Relaxed structures from a DFT study of SiIOCH3 adsorbed on Si-terminated NbSi2(10-12)

They can include metastable forms and reference structures, such as a clean host or a free molecule. Learned potentials proposed many of the starting structures, and made any amorphous part.

A slab (CH3INb27OSi61), relaxed in rev-vdW-DF2 with the first 45 atoms held:
94
Lattice="14.3393 0 0 -4.658 10.7008 0 0 0 25" pbc="T T F"
Si 10.837 1.617 6
Si 6.56 2.243 6.037
Si -0.275 5.184 6
Si 9.787 5.81 6.037
Si 2.952 8.751 6
Si -1.325 9.377 6.037
Si 13.782 0.504 6.487
Si 2.67 4.071 6.487
Si 5.897 7.638 6.487
Nb 8.364 0.541 6.881
Si 4.105 1.081 6.863
Nb 11.592 4.108 6.881
Si 7.332 4.648 6.863
Nb 0.479 7.674 6.881
Si 10.559 8.215 6.863
Nb 0.284 2.986 7.313
Nb 3.511 6.553 7.313
Nb 6.738 10.12 7.313
Nb 1.702 0.082 7.744
Nb 4.929 3.648 7.744
Nb 8.156 7.215 7.744
Si 9.119 3.031 7.763
Si -1.993 6.598 7.763
Si 1.234 10.165 7.763
Si 12.238 1.901 8.138
Si 1.126 5.468 8.138
Si 4.353 9.035 8.138
Si 6.803 2.023 8.588
Si 2.526 2.649 8.626
Si 10.03 5.59 8.588
Si 5.753 6.216 8.626
Si -1.082 9.157 8.588
Si 8.981 9.783 8.626
Si 9.748 0.911 9.076
Si -1.364 4.478 9.076
Si 1.863 8.045 9.076
Nb 4.331 0.947 9.47
Si 0.071 1.487 9.451
Nb 7.558 4.514 9.47
Si 3.298 5.054 9.451
Nb 10.785 8.081 9.47
Si 6.525 8.621 9.451
Nb 10.589 3.393 9.901
Nb -0.523 6.96 9.901
Nb 2.704 10.526 9.901
Nb 12.004 0.489 10.302
Nb 0.885 4.052 10.313
Si 8.323 6.994 10.319
Nb 4.126 7.618 10.306
Si -2.808 10.556 10.32
Si 5.097 3.433 10.383
Si 8.228 2.302 10.711
Si 11.444 5.873 10.708
Si 0.347 9.434 10.707
Si 2.798 2.432 11.104
Si 12.839 3.05 11.17
Si 6.002 5.983 11.183
Si 1.732 6.627 11.197
Si 4.947 10.186 11.17
Si 9.182 9.571 11.256
Si 5.702 1.319 11.697
Si 8.915 4.888 11.746
Si -2.179 8.454 11.708
Nb 6.761 8.51 12.042
Nb 0.345 1.391 12.066
Nb 3.524 4.923 12.124
Si 10.485 1.877 12.191
Si -0.68 5.498 12.184
Si 2.568 9.018 12.22
Nb 3.345 0.186 12.409
Nb 9.804 7.338 12.412
Nb 6.637 3.777 12.468
Si 12.3 0.254 12.94
Nb 7.976 0.884 12.858
Nb 11.202 4.455 12.859
Si 4.402 7.432 12.905
Nb 0.082 8.018 12.86
Si 1.093 3.83 12.951
Si 7.344 6.235 13.243
Si -3.689 9.735 13.219
Si 3.159 2.524 13.448
Si 12.869 2.66 13.576
Si 9.007 3.24 13.599
Si 1.633 6.151 13.624
Si -2.204 6.86 13.604
Si 4.995 9.807 13.587
Si 1.052 10.399 13.602
Si 5.053 4.993 14.194
O 5.702 3.435 14.617
H 6.684 1.987 15.696
C 6.348 3.024 15.837
H 7.216 3.668 16.056
I 4.784 6.158 16.398
H 5.622 3.08 16.66

A slab (CH3INb27OSi61), relaxed in rev-vdW-DF2 with the first 45 atoms held:
94
Lattice="14.3393 0 0 -4.658 10.7008 0 0 0 25" pbc="T T F"
Si 10.837 1.617 6
Si 6.56 2.243 6.037
Si -0.275 5.184 6
Si 9.787 5.81 6.037
Si 2.952 8.751 6
Si -1.325 9.377 6.037
Si 13.782 0.504 6.487
Si 2.67 4.071 6.487
Si 5.897 7.638 6.487
Nb 8.364 0.541 6.881
Si 4.105 1.081 6.863
Nb 11.592 4.108 6.881
Si 7.332 4.648 6.863
Nb 0.479 7.674 6.881
Si 10.559 8.215 6.863
Nb 0.284 2.986 7.313
Nb 3.511 6.553 7.313
Nb 6.738 10.12 7.313
Nb 1.702 0.082 7.744
Nb 4.929 3.648 7.744
Nb 8.156 7.215 7.744
Si 9.119 3.031 7.763
Si -1.993 6.598 7.763
Si 1.234 10.165 7.763
Si 12.238 1.901 8.138
Si 1.126 5.468 8.138
Si 4.353 9.035 8.138
Si 6.803 2.023 8.588
Si 2.526 2.649 8.626
Si 10.03 5.59 8.588
Si 5.753 6.216 8.626
Si -1.082 9.157 8.588
Si 8.981 9.783 8.626
Si 9.748 0.911 9.076
Si -1.364 4.478 9.076
Si 1.863 8.045 9.076
Nb 4.331 0.947 9.47
Si 0.071 1.487 9.451
Nb 7.558 4.514 9.47
Si 3.298 5.054 9.451
Nb 10.785 8.081 9.47
Si 6.525 8.621 9.451
Nb 10.589 3.393 9.901
Nb -0.523 6.96 9.901
Nb 2.704 10.526 9.901
Nb 12.004 0.493 10.305
Si 5.078 3.421 10.322
Nb 0.893 4.06 10.311
Si 8.294 7.004 10.314
Nb 4.118 7.626 10.303
Si -2.793 10.561 10.321
Si 8.222 2.305 10.713
Si 11.457 5.86 10.735
Si 0.335 9.439 10.71
Si 2.731 2.433 11.25
Si 12.837 3.066 11.166
Si 5.964 6 11.221
Si 1.725 6.633 11.177
Si 9.168 9.559 11.221
Si 4.949 10.186 11.179
Si 5.701 1.328 11.713
Si 8.928 4.935 11.71
Si -2.156 8.457 11.706
Nb 0.311 1.383 12.039
Nb 3.543 4.949 12.035
Nb 6.766 8.513 12.037
Si 10.515 1.853 12.21
Si -0.636 5.449 12.197
Si 2.576 9.017 12.204
Nb 3.361 0.206 12.411
Nb 6.575 3.783 12.408
Nb 9.839 7.349 12.4
Nb 7.956 0.839 12.856
Si 1.176 3.799 12.946
Nb 11.198 4.444 12.917
Si 4.395 7.336 12.944
Nb 0.088 8.018 12.87
Si 12.289 0.195 12.951
Si 4.187 2.639 13.219
Si -3.695 9.798 13.156
Si 7.353 6.217 13.287
Si 8.883 3.167 13.442
Si 12.861 2.604 13.547
Si 1.706 6.17 13.576
Si -2.137 6.852 13.591
Si 4.897 9.69 13.577
Si 1.032 10.42 13.603
Si 9.258 6.88 14.797
I 10.315 4.699 15.842
H 8.854 9.656 15.776
H 7.227 8.924 15.966
O 8.829 7.603 16.207
C 8.263 8.915 16.34
H 8.274 9.168 17.407

A slab (CH3INb27OSi61), relaxed in rev-vdW-DF2 with the first 45 atoms held:
94
Lattice="14.3393 0 0 -4.658 10.7008 0 0 0 25" pbc="T T F"
Si 10.837 1.617 6
Si 6.56 2.243 6.037
Si -0.275 5.184 6
Si 9.787 5.81 6.037
Si 2.952 8.751 6
Si -1.325 9.377 6.037
Si 13.782 0.504 6.487
Si 2.67 4.071 6.487
Si 5.897 7.638 6.487
Nb 8.364 0.541 6.881
Si 4.105 1.081 6.863
Nb 11.592 4.108 6.881
Si 7.332 4.648 6.863
Nb 0.479 7.674 6.881
Si 10.559 8.215 6.863
Nb 0.284 2.986 7.313
Nb 3.511 6.553 7.313
Nb 6.738 10.12 7.313
Nb 1.702 0.082 7.744
Nb 4.929 3.648 7.744
Nb 8.156 7.215 7.744
Si 9.119 3.031 7.763
Si -1.993 6.598 7.763
Si 1.234 10.165 7.763
Si 12.238 1.901 8.138
Si 1.126 5.468 8.138
Si 4.353 9.035 8.138
Si 6.803 2.023 8.588
Si 2.526 2.649 8.626
Si 10.03 5.59 8.588
Si 5.753 6.216 8.626
Si -1.082 9.157 8.588
Si 8.981 9.783 8.626
Si 9.748 0.911 9.076
Si -1.364 4.478 9.076
Si 1.863 8.045 9.076
Nb 4.331 0.947 9.47
Si 0.071 1.487 9.451
Nb 7.558 4.514 9.47
Si 3.298 5.054 9.451
Nb 10.785 8.081 9.47
Si 6.525 8.621 9.451
Nb 10.589 3.393 9.901
Nb -0.523 6.96 9.901
Nb 2.704 10.526 9.901
Nb 12.009 0.484 10.335
Si 5.081 3.425 10.321
Nb 0.891 4.056 10.304
Si 8.3 7 10.329
Nb 4.11 7.62 10.295
Si -2.786 10.559 10.317
Si 8.224 2.299 10.716
Si 11.47 5.854 10.697
Si 0.332 9.44 10.708
Si 2.728 2.426 11.248
Si 12.832 3.047 11.15
Si 1.725 6.623 11.172
Si 9.204 9.553 11.168
Si 4.944 10.207 11.186
Si 5.977 6.027 11.266
Si 5.702 1.333 11.708
Si 8.947 4.912 11.716
Si -2.145 8.44 11.695
Nb 0.307 1.367 12.039
Nb 3.541 4.939 12.035
Nb 6.74 8.527 12.054
Si -0.651 5.451 12.193
Si 2.564 9.022 12.189
Si 10.472 1.885 12.251
Nb 3.357 0.198 12.41
Nb 6.549 3.794 12.422
Nb 9.85 7.346 12.389
Nb 7.946 0.836 12.844
Si 1.164 3.79 12.94
Nb 11.212 4.457 12.892
Si 4.352 7.318 12.931
Nb 0.082 8.004 12.86
Si 12.306 0.274 12.967
Si -3.682 9.778 13.15
Si 4.191 2.626 13.21
Si 7.429 6.224 13.306
Si 12.926 2.686 13.546
Si 8.828 3.172 13.528
Si 1.69 6.151 13.573
Si -2.153 6.864 13.608
Si 4.813 9.631 13.581
Si 1.022 10.41 13.592
Si 8.335 8.47 14.069
I 10.005 4.203 15.59
O 8.284 8.762 15.687
H 6.778 10.179 16.025
H 6.329 8.474 16.377
C 7.142 9.216 16.422
H 7.455 9.351 17.465

A slab (CH3INb27OSi61), relaxed in rev-vdW-DF2 with the first 45 atoms held:
94
Lattice="14.3393 0 0 -4.658 10.7008 0 0 0 25" pbc="T T F"
Si 10.837 1.617 6
Si 6.56 2.243 6.037
Si -0.275 5.184 6
Si 9.787 5.81 6.037
Si 2.952 8.751 6
Si -1.325 9.377 6.037
Si 13.782 0.504 6.487
Si 2.67 4.071 6.487
Si 5.897 7.638 6.487
Nb 8.364 0.541 6.881
Si 4.105 1.081 6.863
Nb 11.592 4.108 6.881
Si 7.332 4.648 6.863
Nb 0.479 7.674 6.881
Si 10.559 8.215 6.863
Nb 0.284 2.986 7.313
Nb 3.511 6.553 7.313
Nb 6.738 10.12 7.313
Nb 1.702 0.082 7.744
Nb 4.929 3.648 7.744
Nb 8.156 7.215 7.744
Si 9.119 3.031 7.763
Si -1.993 6.598 7.763
Si 1.234 10.165 7.763
Si 12.238 1.901 8.138
Si 1.126 5.468 8.138
Si 4.353 9.035 8.138
Si 6.803 2.023 8.588
Si 2.526 2.649 8.626
Si 10.03 5.59 8.588
Si 5.753 6.216 8.626
Si -1.082 9.157 8.588
Si 8.981 9.783 8.626
Si 9.748 0.911 9.076
Si -1.364 4.478 9.076
Si 1.863 8.045 9.076
Nb 4.331 0.947 9.47
Si 0.071 1.487 9.451
Nb 7.558 4.514 9.47
Si 3.298 5.054 9.451
Nb 10.785 8.081 9.47
Si 6.525 8.621 9.451
Nb 10.589 3.393 9.901
Nb -0.523 6.96 9.901
Nb 2.704 10.526 9.901
Nb 12.004 0.489 10.304
Si 5.073 3.432 10.328
Nb 0.883 4.054 10.296
Si 8.328 6.993 10.316
Nb 4.124 7.618 10.338
Si -2.804 10.559 10.321
Si 8.243 2.288 10.697
Si 11.444 5.874 10.708
Si 0.339 9.434 10.716
Si 12.837 3.056 11.172
Si 5.98 5.987 11.165
Si 1.717 6.643 11.187
Si 9.183 9.56 11.248
Si 4.947 10.181 11.151
Si 2.75 2.459 11.263
Si 5.719 1.344 11.717
Si 8.966 4.874 11.696
Si -2.184 8.468 11.709
Nb 0.313 1.373 12.035
Nb 3.513 4.961 12.049
Nb 6.763 8.504 12.038
Si 10.461 1.885 12.193
Si -0.663 5.455 12.188
Si 2.586 9.018 12.254
Nb 3.321 0.228 12.422
Nb 6.621 3.779 12.387
Nb 9.811 7.332 12.41
Nb 0.06 7.97 12.845
Si 12.276 0.226 12.939
Nb 7.984 0.891 12.893
Si 1.13 3.75 12.932
Nb 11.193 4.437 12.86
Si 4.434 7.412 12.971
Si 7.424 6.214 13.155
Si -3.696 9.76 13.212
Si 4.201 2.668 13.298
Si 5.049 9.829 13.548
Si 0.941 10.307 13.528
Si 12.804 2.587 13.573
Si 8.958 3.297 13.607
Si 1.584 6.061 13.581
Si -2.205 6.843 13.591
Si 5.129 4.979 14.051
I 6.775 0.64 15.59
O 5.06 5.209 15.678
H 3.535 6.591 16.067
H 3.099 4.866 16.325
C 3.904 5.613 16.42
H 4.201 5.696 17.473

A slab (CH3INb27OSi61), relaxed in rev-vdW-DF2 with the first 45 atoms held:
94
Lattice="14.3393 0 0 -4.658 10.7008 0 0 0 25" pbc="T T F"
Si 10.837 1.617 6
Si 6.56 2.243 6.037
Si -0.275 5.184 6
Si 9.787 5.81 6.037
Si 2.952 8.751 6
Si -1.325 9.377 6.037
Si 13.782 0.504 6.487
Si 2.67 4.071 6.487
Si 5.897 7.638 6.487
Nb 8.364 0.541 6.881
Si 4.105 1.081 6.863
Nb 11.592 4.108 6.881
Si 7.332 4.648 6.863
Nb 0.479 7.674 6.881
Si 10.559 8.215 6.863
Nb 0.284 2.986 7.313
Nb 3.511 6.553 7.313
Nb 6.738 10.12 7.313
Nb 1.702 0.082 7.744
Nb 4.929 3.648 7.744
Nb 8.156 7.215 7.744
Si 9.119 3.031 7.763
Si -1.993 6.598 7.763
Si 1.234 10.165 7.763
Si 12.238 1.901 8.138
Si 1.126 5.468 8.138
Si 4.353 9.035 8.138
Si 6.803 2.023 8.588
Si 2.526 2.649 8.626
Si 10.03 5.59 8.588
Si 5.753 6.216 8.626
Si -1.082 9.157 8.588
Si 8.981 9.783 8.626
Si 9.748 0.911 9.076
Si -1.364 4.478 9.076
Si 1.863 8.045 9.076
Nb 4.331 0.947 9.47
Si 0.071 1.487 9.451
Nb 7.558 4.514 9.47
Si 3.298 5.054 9.451
Nb 10.785 8.081 9.47
Si 6.525 8.621 9.451
Nb 10.589 3.393 9.901
Nb -0.523 6.96 9.901
Nb 2.704 10.526 9.901
Nb 12.006 0.491 10.313
Si 5.067 3.42 10.317
Nb 0.893 4.061 10.303
Si 8.319 6.99 10.321
Nb 4.118 7.632 10.31
Si -2.797 10.561 10.322
Si 8.22 2.284 10.748
Si 11.447 5.88 10.707
Si 0.327 9.441 10.709
Si 2.728 2.435 11.248
Si 12.84 3.063 11.168
Si 5.947 6 11.222
Si 1.724 6.63 11.177
Si 4.949 10.207 11.176
Si 9.183 9.566 11.251
Si 5.71 1.336 11.701
Si 8.936 4.888 11.726
Si -2.185 8.468 11.712
Nb 0.312 1.383 12.035
Nb 3.534 4.946 12.03
Nb 6.766 8.525 12.039
Si 10.466 1.888 12.199
Si -0.642 5.459 12.202
Si 2.608 9 12.199
Nb 3.357 0.216 12.421
Nb 6.576 3.787 12.428
Nb 9.811 7.339 12.413
Nb 11.221 4.472 12.849
Nb 7.952 0.877 12.944
Si 1.159 3.784 12.942
Nb 0.072 7.991 12.853
Si 12.283 0.242 12.952
Si 4.413 7.325 12.953
Si 4.207 2.653 13.236
Si 7.402 6.239 13.18
Si -3.704 9.777 13.218
Si 1.003 10.322 13.498
Si 12.84 2.625 13.563
Si 9.05 3.316 13.642
Si 1.68 6.142 13.573
Si -2.19 6.859 13.597
Si 4.963 9.736 13.558
Si 6.921 3.117 14.831
O 7.179 1.466 15.177
H 2.947 10.487 16.283
C 7.746 0.872 16.364
H 8.82 1.107 16.42
I 6.53 4.253 17.009
H 7.225 1.261 17.249
